Relaxed crystal structures

BaCdAsH (P4/nmm), relaxed in r2SCAN+rVV10:
{"group": "P4/nmm", "origin": 2, "cell": {"a": 4.433, "c": 9.269}, "sites": [["Ba", "2c", 0.25, 0.25, 0.3446], ["Cd", "2a", 0.75, 0.25, 0], ["As", "2c", 0.25, 0.25, 0.8186], ["H", "2b", 0.75, 0.25, 0.5]]}

BaZnSbH (P4/nmm), relaxed in r2SCAN+rVV10:
{"group": "P4/nmm", "origin": 2, "cell": {"a": 4.491, "c": 9.248}, "sites": [["Ba", "2c", 0.25, 0.25, 0.3494], ["Zn", "2a", 0.75, 0.25, 0], ["Sb", "2c", 0.25, 0.25, 0.8279], ["H", "2b", 0.75, 0.25, 0.5]]}

BaZnAsH (P4/nmm), relaxed in r2SCAN+rVV10:
{"group": "P4/nmm", "origin": 2, "cell": {"a": 4.219, "c": 9.397}, "sites": [["Ba", "2c", 0.25, 0.25, 0.3343], ["Zn", "2a", 0.75, 0.25, 0], ["As", "2c", 0.25, 0.25, 0.8428], ["H", "2b", 0.75, 0.25, 0.5]]}
